Relaxed structures from a DFT study of these cases:
- the reaction Ru(EtCp)(dmpd) → Ru(dmpd)* + EtCp* (Ru(EtCp)(dmpd) = (2,4-dimethylpentadienyl)(ethylcyclopentadienyl)ruthenium) on bare TiN(100)
- the reaction Ru(EtCp)(dmpd) → Ru(EtCp)* + dmpd* (Ru(EtCp)(dmpd) = (2,4-dimethylpentadienyl)(ethylcyclopentadienyl)ruthenium) on bare TiN(100)
- the reaction Ru(EtCp)(dmpd) → C14H19Ru* + H* (by C-H scission, on the surface's metal atoms; Ru(EtCp)(dmpd) = (2,4-dimethylpentadienyl)(ethylcyclopentadienyl)ruthenium) on bare TiN(100)
- the reaction Ru(EtCp)(dmpd) → C14H19Ru* + H* (by C-H scission, with the H going to the surface's N; Ru(EtCp)(dmpd) = (2,4-dimethylpentadienyl)(ethylcyclopentadienyl)ruthenium) on bare TiN(100)
- (2,4-dimethylpentadienyl)(ethylcyclopentadienyl)ruthenium adsorbed on bare TiN(100)

They can include metastable forms and reference structures, such as a clean host or a free molecule. Learned potentials proposed many of the starting structures, and made any amorphous part.

A slab (C14H20N52RuTi52), relaxed in r2SCAN+rVV10 with the first 52 atoms held:
139
Lattice="10.77 0 0 0 10.77 0 0 0 27.5" pbc="T T F"
N 0 0 6
Ti 2.071 0.414 6
N 4.142 0.828 6
Ti 6.214 1.243 6
N 8.285 1.657 6
Ti 10.356 2.071 6
N 1.657 2.485 6
Ti 3.728 2.9 6
N 5.799 3.314 6
Ti 7.87 3.728 6
N 9.942 4.142 6
Ti 1.243 4.557 6
N 3.314 4.971 6
Ti 5.385 5.385 6
N 7.456 5.799 6
Ti 9.527 6.214 6
N 0.828 6.628 6
Ti 2.9 7.042 6
N 4.971 7.456 6
Ti 7.042 7.87 6
N 9.113 8.285 6
Ti 0.414 8.699 6
N 2.485 9.113 6
Ti 4.557 9.527 6
N 6.628 9.942 6
Ti 8.699 10.356 6
Ti 0 0 8.112
N 2.071 0.414 8.112
Ti 4.142 0.828 8.112
N 6.214 1.243 8.112
Ti 8.285 1.657 8.112
N 10.356 2.071 8.112
Ti 1.657 2.485 8.112
N 3.728 2.9 8.112
Ti 5.799 3.314 8.112
N 7.87 3.728 8.112
Ti 9.942 4.142 8.112
N 1.243 4.557 8.112
Ti 3.314 4.971 8.112
N 5.385 5.385 8.112
Ti 7.456 5.799 8.112
N 9.527 6.214 8.112
Ti 0.828 6.628 8.112
N 2.9 7.042 8.112
Ti 4.971 7.456 8.112
N 7.042 7.87 8.112
Ti 9.113 8.285 8.112
N 0.414 8.699 8.112
Ti 2.485 9.113 8.112
N 4.557 9.527 8.112
Ti 6.628 9.942 8.112
N 8.699 10.356 8.112
N 0 0 10.24
Ti 2.064 0.413 10.233
N 4.142 0.828 10.241
Ti 6.216 1.243 10.225
N 8.286 1.656 10.243
Ti 10.357 2.063 10.231
N 1.657 2.485 10.243
Ti 3.728 2.9 10.227
N 5.8 3.314 10.241
Ti 7.871 3.73 10.226
N 9.941 4.142 10.242
Ti 1.242 4.555 10.226
N 3.313 4.971 10.242
Ti 5.383 5.386 10.227
N 7.456 5.8 10.243
Ti 9.526 6.222 10.232
N 0.828 6.629 10.239
Ti 2.898 7.041 10.227
N 4.972 7.457 10.243
Ti 7.048 7.872 10.233
N 9.112 8.285 10.24
Ti 0.406 8.705 10.229
N 2.484 9.113 10.239
Ti 4.557 9.527 10.225
N 6.63 9.942 10.243
Ti 8.708 10.349 10.241
Ti 4.141 0.829 12.234
Ti 8.283 1.663 12.236
Ti 1.656 2.487 12.238
Ti 5.798 3.314 12.237
Ti 9.941 4.144 12.234
Ti 3.313 4.971 12.238
Ti 7.454 5.797 12.238
Ti 0.831 6.63 12.232
Ti 4.97 7.457 12.238
Ti 2.486 9.109 12.233
Ti 6.622 9.943 12.237
Ti 9.117 8.273 12.265
N 0.418 8.697 12.35
Ti 0.011 10.769 12.264
N 2.077 0.416 12.387
N 6.213 1.244 12.393
N 10.355 2.077 12.392
N 3.728 2.9 12.395
N 7.869 3.728 12.395
N 1.243 4.557 12.397
N 5.384 5.385 12.395
N 9.528 6.208 12.386
N 2.899 7.042 12.398
N 7.036 7.869 12.392
N 4.556 9.528 12.397
N 8.691 10.361 12.381
H 9.014 9.093 14.464
H 9.986 10.554 14.46
H 10.531 5.605 14.926
H 2.988 10.581 14.936
C 9.177 8.34 15.229
C 10.731 10.692 15.239
C 10.422 7.681 15.45
H 0.145 0.967 15.473
H 8.289 7.756 15.453
C 0.893 8.389 15.462
C 1.06 9.807 15.456
H 1.773 7.806 15.722
C 10.446 6.224 15.828
C 2.407 10.357 15.839
H 9.515 5.942 16.321
H 2.297 0.524 16.388
H 2.98 9.655 16.448
H 0.513 5.985 16.486
Ru 10.259 9.32 16.861
H 8.412 0.52 17.96
H 2.105 7.499 18.054
H 7.769 8.695 18.265
C 9.081 10.5 18.262
C 8.739 9.13 18.449
H 0.278 0.779 18.547
C 10.477 10.632 18.574
C 9.899 8.425 18.877
C 0.217 9.351 18.96
H 2.277 9.826 19.015
H 9.947 7.368 19.089
C 2.117 7.677 19.131
C 1.606 9.077 19.445
H 3.137 7.545 19.493
H 1.498 6.912 19.602
H 1.632 9.237 20.53

A slab (C14H20N52RuTi52), relaxed in r2SCAN+rVV10 with the first 52 atoms held:
139
Lattice="10.77 0 0 0 10.77 0 0 0 27.5" pbc="T T F"
N 0 0 6
Ti 2.071 0.414 6
N 4.142 0.828 6
Ti 6.214 1.243 6
N 8.285 1.657 6
Ti 10.356 2.071 6
N 1.657 2.485 6
Ti 3.728 2.9 6
N 5.799 3.314 6
Ti 7.87 3.728 6
N 9.942 4.142 6
Ti 1.243 4.557 6
N 3.314 4.971 6
Ti 5.385 5.385 6
N 7.456 5.799 6
Ti 9.527 6.214 6
N 0.828 6.628 6
Ti 2.9 7.042 6
N 4.971 7.456 6
Ti 7.042 7.87 6
N 9.113 8.285 6
Ti 0.414 8.699 6
N 2.485 9.113 6
Ti 4.557 9.527 6
N 6.628 9.942 6
Ti 8.699 10.356 6
Ti 0 0 8.112
N 2.071 0.414 8.112
Ti 4.142 0.828 8.112
N 6.214 1.243 8.112
Ti 8.285 1.657 8.112
N 10.356 2.071 8.112
Ti 1.657 2.485 8.112
N 3.728 2.9 8.112
Ti 5.799 3.314 8.112
N 7.87 3.728 8.112
Ti 9.942 4.142 8.112
N 1.243 4.557 8.112
Ti 3.314 4.971 8.112
N 5.385 5.385 8.112
Ti 7.456 5.799 8.112
N 9.527 6.214 8.112
Ti 0.828 6.628 8.112
N 2.9 7.042 8.112
Ti 4.971 7.456 8.112
N 7.042 7.87 8.112
Ti 9.113 8.285 8.112
N 0.414 8.699 8.112
Ti 2.485 9.113 8.112
N 4.557 9.527 8.112
Ti 6.628 9.942 8.112
N 8.699 10.356 8.112
N -0.001 0.001 10.243
Ti 2.07 0.413 10.227
N 4.142 0.829 10.241
Ti 6.213 1.247 10.226
N 8.284 1.659 10.242
Ti 10.354 2.078 10.232
N 1.656 2.485 10.244
Ti 3.726 2.9 10.227
N 5.8 3.315 10.242
Ti 7.876 3.738 10.241
N 9.942 4.142 10.237
Ti 1.234 4.555 10.233
N 3.314 4.971 10.244
Ti 5.395 5.385 10.232
N 7.456 5.8 10.235
Ti 9.522 6.205 10.231
N 0.828 6.627 10.242
Ti 2.901 7.041 10.226
N 4.971 7.456 10.243
Ti 7.044 7.862 10.232
N 9.114 8.283 10.24
Ti 0.415 8.697 10.226
N 2.485 9.112 10.241
Ti 4.557 9.527 10.226
N 6.628 9.941 10.242
Ti 8.699 10.356 10.225
Ti -0.001 -0.001 12.238
Ti 4.143 0.826 12.237
Ti 8.282 1.648 12.234
Ti 1.66 2.483 12.239
Ti 5.791 3.311 12.238
Ti 3.312 4.972 12.237
Ti 0.827 6.631 12.236
Ti 4.968 7.457 12.238
Ti 9.117 8.287 12.233
Ti 2.484 9.112 12.238
Ti 6.627 9.938 12.235
Ti 9.956 4.144 12.262
Ti 7.458 5.816 12.261
N 2.071 0.413 12.395
N 6.212 1.241 12.393
N 10.356 2.064 12.389
N 3.728 2.898 12.398
N 7.863 3.717 12.37
N 1.249 4.558 12.393
N 5.379 5.384 12.39
N 9.532 6.219 12.356
N 2.9 7.043 12.397
N 7.041 7.878 12.387
N 0.415 8.699 12.397
N 4.556 9.528 12.395
N 8.698 10.355 12.398
H 9.068 3.995 14.345
H 7.697 5.041 14.304
C 7.512 5.758 15.099
H 7.898 8.799 15.055
C 9.76 4.056 15.179
H 1.793 5.217 15.178
H 6.459 5.982 15.247
H 6.508 3.175 15.27
H 10.269 3.116 15.378
C 8.431 6.771 15.499
H 4.941 2.418 15.62
C 10.464 5.233 15.565
C 9.828 6.51 15.636
C 7.922 8.123 15.92
C 5.915 2.677 16.041
C 1.118 5.128 16.038
H 10.43 7.323 16.033
H 6.425 1.744 16.293
H 6.9 8.05 16.293
H 1.301 4.153 16.491
H 8.549 8.576 16.69
Ru 8.666 5.042 16.786
H 1.372 5.907 16.759
H 5.181 4.472 16.978
C 5.756 3.585 17.257
H 8.393 2.27 17.67
C 7.046 4.035 17.875
H 5.165 3.069 18.024
C 8.24 3.276 18.032
C 7.297 5.328 18.456
H 6.579 6.134 18.507
C 9.221 4.078 18.694
H 10.22 3.766 18.956
C 8.634 5.353 18.961
H 9.105 6.175 19.477

A slab (C14H20N52RuTi52), relaxed in r2SCAN+rVV10 with the first 52 atoms held:
139
Lattice="10.77 0 0 0 10.77 0 0 0 27.5" pbc="T T F"
N 0 0 6
Ti 2.071 0.414 6
N 4.142 0.828 6
Ti 6.214 1.243 6
N 8.285 1.657 6
Ti 10.356 2.071 6
N 1.657 2.485 6
Ti 3.728 2.9 6
N 5.799 3.314 6
Ti 7.87 3.728 6
N 9.942 4.142 6
Ti 1.243 4.557 6
N 3.314 4.971 6
Ti 5.385 5.385 6
N 7.456 5.799 6
Ti 9.527 6.214 6
N 0.828 6.628 6
Ti 2.9 7.042 6
N 4.971 7.456 6
Ti 7.042 7.87 6
N 9.113 8.285 6
Ti 0.414 8.699 6
N 2.485 9.113 6
Ti 4.557 9.527 6
N 6.628 9.942 6
Ti 8.699 10.356 6
Ti 0 0 8.112
N 2.071 0.414 8.112
Ti 4.142 0.828 8.112
N 6.214 1.243 8.112
Ti 8.285 1.657 8.112
N 10.356 2.071 8.112
Ti 1.657 2.485 8.112
N 3.728 2.9 8.112
Ti 5.799 3.314 8.112
N 7.87 3.728 8.112
Ti 9.942 4.142 8.112
N 1.243 4.557 8.112
Ti 3.314 4.971 8.112
N 5.385 5.385 8.112
Ti 7.456 5.799 8.112
N 9.527 6.214 8.112
Ti 0.828 6.628 8.112
N 2.9 7.042 8.112
Ti 4.971 7.456 8.112
N 7.042 7.87 8.112
Ti 9.113 8.285 8.112
N 0.414 8.699 8.112
Ti 2.485 9.113 8.112
N 4.557 9.527 8.112
Ti 6.628 9.942 8.112
N 8.699 10.356 8.112
N 10.769 0.001 10.243
Ti 2.068 0.416 10.227
N 4.141 0.829 10.242
Ti 6.214 1.248 10.231
N 8.284 1.657 10.238
Ti 10.352 2.072 10.23
N 1.657 2.486 10.244
Ti 3.734 2.903 10.237
N 5.799 3.314 10.241
Ti 7.865 3.726 10.223
N 9.942 4.143 10.242
Ti 1.246 4.556 10.228
N 3.315 4.97 10.24
Ti 5.385 5.379 10.232
N 7.457 5.799 10.24
Ti 9.528 6.213 10.228
N 0.829 6.627 10.242
Ti 2.9 7.04 10.23
N 4.971 7.455 10.239
Ti 7.043 7.869 10.226
N 9.113 8.285 10.243
Ti 0.414 8.699 10.228
N 2.485 9.113 10.242
Ti 4.555 9.528 10.225
N 6.627 9.942 10.242
Ti 8.698 10.357 10.231
Ti 10.768 0.001 12.24
Ti 4.139 0.826 12.235
Ti 8.284 1.663 12.239
Ti 1.654 2.485 12.24
Ti 9.94 4.143 12.238
Ti 3.314 4.971 12.24
Ti 7.461 5.797 12.236
Ti 0.828 6.626 12.238
Ti 4.971 7.459 12.233
Ti 9.112 8.284 12.239
Ti 2.485 9.112 12.238
Ti 6.627 9.939 12.235
Ti 5.81 3.315 12.262
N 7.876 3.734 12.349
N 2.069 0.414 12.394
N 6.211 1.235 12.375
N 10.355 2.073 12.398
N 3.725 2.897 12.4
N 1.243 4.557 12.395
N 5.387 5.386 12.372
N 9.528 6.214 12.396
N 2.901 7.043 12.397
N 7.041 7.87 12.397
N 0.414 8.699 12.394
N 4.556 9.527 12.394
N 8.697 10.355 12.399
H 3.642 4.604 14.814
H 5.503 6.311 14.757
H 7.382 1.397 14.939
H 5.085 2.787 14.868
C 6.06 3.192 15.111
C 7.28 2.45 15.171
C 6.327 4.533 15.54
C 8.323 3.322 15.607
C 5.352 5.665 15.633
H 9.37 3.073 15.693
C 3.896 5.228 15.68
H 3.226 6.089 15.68
C 7.722 4.605 15.841
H 8.241 5.492 16.178
H 5.595 6.275 16.507
H 3.695 4.623 16.568
H 4.804 0.389 16.859
Ru 6.866 3.118 17.212
H 3.694 1.666 17.385
H 7.063 0.309 17.577
C 4.482 0.987 17.714
C 6.974 1.196 18.199
C 5.653 1.723 18.311
H 4.054 0.298 18.449
C 5.419 3.027 18.846
H 4.393 3.383 18.806
H 4.989 5.627 18.873
H 6.69 6.128 18.914
H 7.659 1.202 19.035
H 8.469 4.553 19.044
C 7.806 3.692 19.059
C 6.412 4.012 19.125
C 5.961 5.431 19.331
H 8.215 2.852 19.604
H 5.882 5.65 20.4

A slab (C14H20N52RuTi52), relaxed in r2SCAN+rVV10 with the first 52 atoms held:
139
Lattice="10.77 0 0 0 10.77 0 0 0 27.5" pbc="T T F"
N 0 0 6
Ti 2.071 0.414 6
N 4.142 0.828 6
Ti 6.214 1.243 6
N 8.285 1.657 6
Ti 10.356 2.071 6
N 1.657 2.485 6
Ti 3.728 2.9 6
N 5.799 3.314 6
Ti 7.87 3.728 6
N 9.942 4.142 6
Ti 1.243 4.557 6
N 3.314 4.971 6
Ti 5.385 5.385 6
N 7.456 5.799 6
Ti 9.527 6.214 6
N 0.828 6.628 6
Ti 2.9 7.042 6
N 4.971 7.456 6
Ti 7.042 7.87 6
N 9.113 8.285 6
Ti 0.414 8.699 6
N 2.485 9.113 6
Ti 4.557 9.527 6
N 6.628 9.942 6
Ti 8.699 10.356 6
Ti 0 0 8.112
N 2.071 0.414 8.112
Ti 4.142 0.828 8.112
N 6.214 1.243 8.112
Ti 8.285 1.657 8.112
N 10.356 2.071 8.112
Ti 1.657 2.485 8.112
N 3.728 2.9 8.112
Ti 5.799 3.314 8.112
N 7.87 3.728 8.112
Ti 9.942 4.142 8.112
N 1.243 4.557 8.112
Ti 3.314 4.971 8.112
N 5.385 5.385 8.112
Ti 7.456 5.799 8.112
N 9.527 6.214 8.112
Ti 0.828 6.628 8.112
N 2.9 7.042 8.112
Ti 4.971 7.456 8.112
N 7.042 7.87 8.112
Ti 9.113 8.285 8.112
N 0.414 8.699 8.112
Ti 2.485 9.113 8.112
N 4.557 9.527 8.112
Ti 6.628 9.942 8.112
N 8.699 10.356 8.112
N 0 0 10.24
Ti 2.076 0.416 10.23
N 4.143 0.829 10.244
Ti 6.214 1.238 10.23
N 8.285 1.656 10.244
Ti 10.355 2.07 10.231
N 1.657 2.485 10.243
Ti 3.728 2.896 10.23
N 5.8 3.313 10.238
Ti 7.872 3.723 10.229
N 9.942 4.141 10.243
Ti 1.243 4.556 10.228
N 3.314 4.97 10.242
Ti 5.386 5.385 10.224
N 7.457 5.8 10.242
Ti 9.527 6.212 10.226
N 0.828 6.627 10.242
Ti 2.899 7.043 10.227
N 4.971 7.457 10.24
Ti 7.041 7.877 10.234
N 9.112 8.285 10.24
Ti 0.412 8.699 10.227
N 2.486 9.114 10.239
Ti 4.561 9.532 10.231
N 6.628 9.941 10.245
Ti 8.693 10.358 10.232
Ti 0.003 0.003 12.233
Ti 1.659 2.485 12.24
Ti 5.798 3.322 12.228
Ti 9.941 4.141 12.239
Ti 3.314 4.971 12.237
Ti 7.457 5.799 12.237
Ti 0.829 6.628 12.238
Ti 4.973 7.452 12.233
Ti 9.113 8.281 12.234
Ti 2.482 9.115 12.232
Ti 4.144 0.828 12.255
Ti 8.284 1.656 12.252
Ti 6.628 9.943 12.265
N 2.071 0.413 12.398
N 6.214 1.244 12.357
N 10.357 2.071 12.398
N 3.729 2.904 12.394
N 7.869 3.73 12.394
N 1.243 4.557 12.394
N 5.385 5.386 12.392
N 9.528 6.212 12.394
N 2.9 7.043 12.396
N 7.043 7.865 12.4
N 0.413 8.698 12.396
N 4.553 9.524 12.364
N 8.703 10.355 12.368
H 5.177 1.529 14.682
H 7.002 1.885 14.695
H 3.808 8.741 14.72
H 9.616 9.932 14.745
H 6.801 8.773 15.331
C 6.594 9.837 15.252
C 4.808 0.812 15.405
C 7.588 1.354 15.435
C 5.214 10.214 15.387
C 7.731 10.702 15.4
H 3.785 0.993 15.725
C 4.224 9.117 15.664
C 9.059 10.057 15.682
H 8.463 1.901 15.779
H 8.951 9.073 16.143
H 4.68 8.274 16.188
H 3.394 9.495 16.262
H 9.658 10.691 16.338
Ru 6.317 0.445 16.94
H 7.031 7.935 17.54
H 6.351 2.898 18.51
H 4.127 1.385 18.634
C 6.316 1.825 18.619
C 7.213 7.863 18.614
C 7.439 0.937 18.735
C 5.141 1.024 18.714
H 8.48 1.227 18.715
H 8.789 9.334 18.701
H 7.888 7.025 18.794
C 5.528 10.437 18.891
C 6.957 10.371 18.907
H 4.854 9.599 18.981
H 6.262 7.631 19.097
C 7.805 9.162 19.146
H 7.975 9.066 20.226

A slab (C14H20N52RuTi52), relaxed in r2SCAN+rVV10 with the first 52 atoms held:
139
Lattice="10.77 0 0 0 10.77 0 0 0 27.5" pbc="T T F"
N 0 0 6
Ti 2.071 0.414 6
N 4.142 0.828 6
Ti 6.214 1.243 6
N 8.285 1.657 6
Ti 10.356 2.071 6
N 1.657 2.485 6
Ti 3.728 2.9 6
N 5.799 3.314 6
Ti 7.87 3.728 6
N 9.942 4.142 6
Ti 1.243 4.557 6
N 3.314 4.971 6
Ti 5.385 5.385 6
N 7.456 5.799 6
Ti 9.527 6.214 6
N 0.828 6.628 6
Ti 2.9 7.042 6
N 4.971 7.456 6
Ti 7.042 7.87 6
N 9.113 8.285 6
Ti 0.414 8.699 6
N 2.485 9.113 6
Ti 4.557 9.527 6
N 6.628 9.942 6
Ti 8.699 10.356 6
Ti 0 0 8.112
N 2.071 0.414 8.112
Ti 4.142 0.828 8.112
N 6.214 1.243 8.112
Ti 8.285 1.657 8.112
N 10.356 2.071 8.112
Ti 1.657 2.485 8.112
N 3.728 2.9 8.112
Ti 5.799 3.314 8.112
N 7.87 3.728 8.112
Ti 9.942 4.142 8.112
N 1.243 4.557 8.112
Ti 3.314 4.971 8.112
N 5.385 5.385 8.112
Ti 7.456 5.799 8.112
N 9.527 6.214 8.112
Ti 0.828 6.628 8.112
N 2.9 7.042 8.112
Ti 4.971 7.456 8.112
N 7.042 7.87 8.112
Ti 9.113 8.285 8.112
N 0.414 8.699 8.112
Ti 2.485 9.113 8.112
N 4.557 9.527 8.112
Ti 6.628 9.942 8.112
N 8.699 10.356 8.112
N -0.001 -0.001 10.242
Ti 2.071 0.413 10.225
N 4.144 0.829 10.241
Ti 6.221 1.242 10.235
N 8.284 1.657 10.238
Ti 10.349 2.071 10.232
N 1.657 2.484 10.242
Ti 3.73 2.9 10.225
N 5.799 3.314 10.242
Ti 7.871 3.721 10.226
N 9.941 4.142 10.239
Ti 1.242 4.556 10.23
N 3.314 4.97 10.242
Ti 5.385 5.387 10.227
N 7.456 5.799 10.243
Ti 9.527 6.21 10.228
N 0.828 6.627 10.242
Ti 2.9 7.041 10.228
N 4.972 7.457 10.242
Ti 7.042 7.876 10.228
N 9.112 8.285 10.244
Ti 0.412 8.696 10.226
N 2.485 9.113 10.243
Ti 4.56 9.528 10.231
N 6.627 9.943 10.238
Ti 8.694 10.363 10.238
Ti 4.14 0.829 12.235
Ti 1.66 2.484 12.235
Ti 5.799 3.318 12.238
Ti 9.937 4.144 12.238
Ti 3.314 4.969 12.239
Ti 7.456 5.798 12.238
Ti 0.829 6.626 12.239
Ti 4.971 7.454 12.238
Ti 9.114 8.28 12.239
Ti 2.486 9.112 12.238
Ti 6.625 9.94 12.242
Ti 0.006 10.766 12.234
Ti 8.283 1.669 12.263
N 2.071 0.413 12.395
N 6.21 1.244 12.378
N 10.364 2.068 12.375
N 3.728 2.899 12.396
N 7.865 3.736 12.362
N 1.243 4.554 12.399
N 5.384 5.386 12.393
N 9.526 6.214 12.397
N 2.9 7.041 12.394
N 7.042 7.869 12.394
N 0.416 8.697 12.394
N 4.555 9.527 12.396
N 8.704 10.351 12.394
H 8.798 0.901 14.586
H 7.122 10.15 14.656
H 5.341 1.194 14.863
H 10.157 3.2 14.886
C 8.411 1.811 15.033
C 9.142 3.025 15.222
H 5.631 9.598 15.443
C 6.481 10.276 15.539
C 6.024 0.949 15.689
C 7.135 1.949 15.669
C 8.328 3.935 15.956
H 0.618 0.3 16.056
C 7.094 3.257 16.24
H 8.578 4.952 16.213
H 7.088 9.963 16.392
H 10.165 9.868 16.505
H 5.447 1.07 16.61
H 6.256 3.673 16.78
C 0.133 10.571 16.898
Ru 8.761 2.198 17.209
H 0.829 2.366 17.191
H 0.904 9.997 17.422
C 10.287 0.816 17.825
C 0.041 2.14 17.906
H 8.7 10.229 18.306
C 9.073 0.463 18.494
H 6.498 10.769 18.81
H 0.163 2.644 18.853
C 8.154 1.367 19.106
H 6.034 1.65 19.262
C 8.478 2.751 19.271
C 6.772 0.862 19.42
H 7.632 3.388 19.516
H 9.394 3.061 19.754
H 6.71 0.567 20.472

A slab (C14H20N52RuTi52), relaxed in r2SCAN+rVV10 with the first 52 atoms held:
139
Lattice="10.77 0 0 0 10.77 0 0 0 27.5" pbc="T T F"
N 0 0 6
Ti 2.071 0.414 6
N 4.142 0.828 6
Ti 6.214 1.243 6
N 8.285 1.657 6
Ti 10.356 2.071 6
N 1.657 2.485 6
Ti 3.728 2.9 6
N 5.799 3.314 6
Ti 7.87 3.728 6
N 9.942 4.142 6
Ti 1.243 4.557 6
N 3.314 4.971 6
Ti 5.385 5.385 6
N 7.456 5.799 6
Ti 9.527 6.214 6
N 0.828 6.628 6
Ti 2.9 7.042 6
N 4.971 7.456 6
Ti 7.042 7.87 6
N 9.113 8.285 6
Ti 0.414 8.699 6
N 2.485 9.113 6
Ti 4.557 9.527 6
N 6.628 9.942 6
Ti 8.699 10.356 6
Ti 0 0 8.112
N 2.071 0.414 8.112
Ti 4.142 0.828 8.112
N 6.214 1.243 8.112
Ti 8.285 1.657 8.112
N 10.356 2.071 8.112
Ti 1.657 2.485 8.112
N 3.728 2.9 8.112
Ti 5.799 3.314 8.112
N 7.87 3.728 8.112
Ti 9.942 4.142 8.112
N 1.243 4.557 8.112
Ti 3.314 4.971 8.112
N 5.385 5.385 8.112
Ti 7.456 5.799 8.112
N 9.527 6.214 8.112
Ti 0.828 6.628 8.112
N 2.9 7.042 8.112
Ti 4.971 7.456 8.112
N 7.042 7.87 8.112
Ti 9.113 8.285 8.112
N 0.414 8.699 8.112
Ti 2.485 9.113 8.112
N 4.557 9.527 8.112
Ti 6.628 9.942 8.112
N 8.699 10.356 8.112
N 0 -0.001 10.24
Ti 2.072 0.413 10.227
N 4.143 0.829 10.241
Ti 6.214 1.245 10.226
N 8.285 1.657 10.242
Ti 10.355 2.071 10.223
N 1.657 2.486 10.242
Ti 3.728 2.901 10.228
N 5.799 3.315 10.243
Ti 7.868 3.733 10.229
N 9.941 4.143 10.238
Ti 1.243 4.56 10.231
N 3.314 4.971 10.243
Ti 5.386 5.386 10.231
N 7.456 5.8 10.244
Ti 9.527 6.218 10.23
N 0.828 6.628 10.244
Ti 2.895 7.041 10.23
N 4.971 7.456 10.24
Ti 7.048 7.868 10.232
N 9.113 8.285 10.244
Ti 0.41 8.694 10.232
N 2.485 9.112 10.239
Ti 4.559 9.527 10.227
N 6.629 9.942 10.24
Ti 8.7 10.349 10.234
Ti 10.768 0.004 12.232
Ti 4.143 0.828 12.237
Ti 8.284 1.657 12.237
Ti 1.657 2.485 12.237
Ti 5.8 3.316 12.24
Ti 9.943 4.134 12.228
Ti 3.312 4.971 12.24
Ti 4.968 7.453 12.233
Ti 2.489 9.111 12.233
Ti 6.628 9.945 12.234
Ti 7.457 5.801 12.252
Ti 0.827 6.628 12.255
Ti 9.114 8.284 12.265
N 2.071 0.414 12.396
N 6.213 1.244 12.394
N 10.356 2.071 12.392
N 3.728 2.899 12.394
N 7.872 3.726 12.394
N 1.242 4.552 12.394
N 5.384 5.385 12.399
N 9.527 6.213 12.357
N 2.9 7.043 12.398
N 7.038 7.871 12.368
N 0.418 8.702 12.364
N 4.558 9.528 12.396
N 8.698 10.361 12.4
H 8.74 5.57 14.696
H 10.566 5.924 14.683
H 6.133 8.305 14.75
H 1.156 9.493 14.717
C 9.153 8.388 15.253
H 8.947 9.452 15.333
C 8.155 6.102 15.436
C 0.167 6.641 15.404
C 8.015 7.524 15.402
C 10.533 8.009 15.386
H 1.19 6.459 15.723
C 6.689 8.172 15.686
C 0.753 9.106 15.662
H 7.28 5.555 15.781
H 1.593 8.724 16.245
H 6.8 9.152 16.154
H 0.302 9.942 16.201
H 6.086 7.537 16.337
Ru 9.428 7.01 16.941
H 8.795 10.313 17.512
H 9.305 4.563 18.514
C 9.382 5.633 18.624
H 0.817 5.987 18.629
C 8.655 10.395 18.591
H 7.243 6.315 18.727
C 10.588 6.388 18.712
C 8.295 6.565 18.739
H 7.032 8.98 18.725
H 8.021 0.49 18.791
C 10.255 7.76 18.886
C 8.83 7.881 18.906
H 0.192 8.571 18.971
H 9.631 10.59 19.039
C 8.03 9.123 19.148
H 7.886 9.235 20.23
